Relaxed surfaces of ScCuO2 (R-3m)

Miller indices refer to the conventional cell with roughly a = 3.2 Å, c = 17.1 Å. A slab's termination, or an adsorbate's site, needn't be the most stable one. Unless it was free, the lattice is the bulk crystal's, which may come from another functional.

A (01-12) slab (6 Cu, 12 O and 6 Sc atoms), relaxed in r2SCAN:
24
Lattice="3.2159 0 0 0 5.9733 0 0 0 29.268" pbc="T T F"
O 0 0.4 7.559
Cu 0 2.116 8.136
Sc 1.608 5.313 8.131
O 0 3.892 8.542
O 1.608 5.47 10.153
Sc 0 4.156 10.635
Cu 1.608 1.233 10.698
O 1.608 2.962 11.249
O 0 4.637 12.723
Cu 0 0.401 13.28
Sc 1.608 3.41 13.325
O 0 2.128 13.867
O 1.608 3.758 15.401
Sc 0 2.476 15.943
Cu 1.608 5.486 15.988
O 1.608 1.25 16.545
O 0 2.925 18.019
Sc 1.608 1.73 18.633
Cu 0 4.654 18.57
O 0 0.416 19.115
O 1.608 1.995 20.726
Sc 0 0.574 21.137
Cu 1.608 3.771 21.132
O 1.608 5.487 21.709
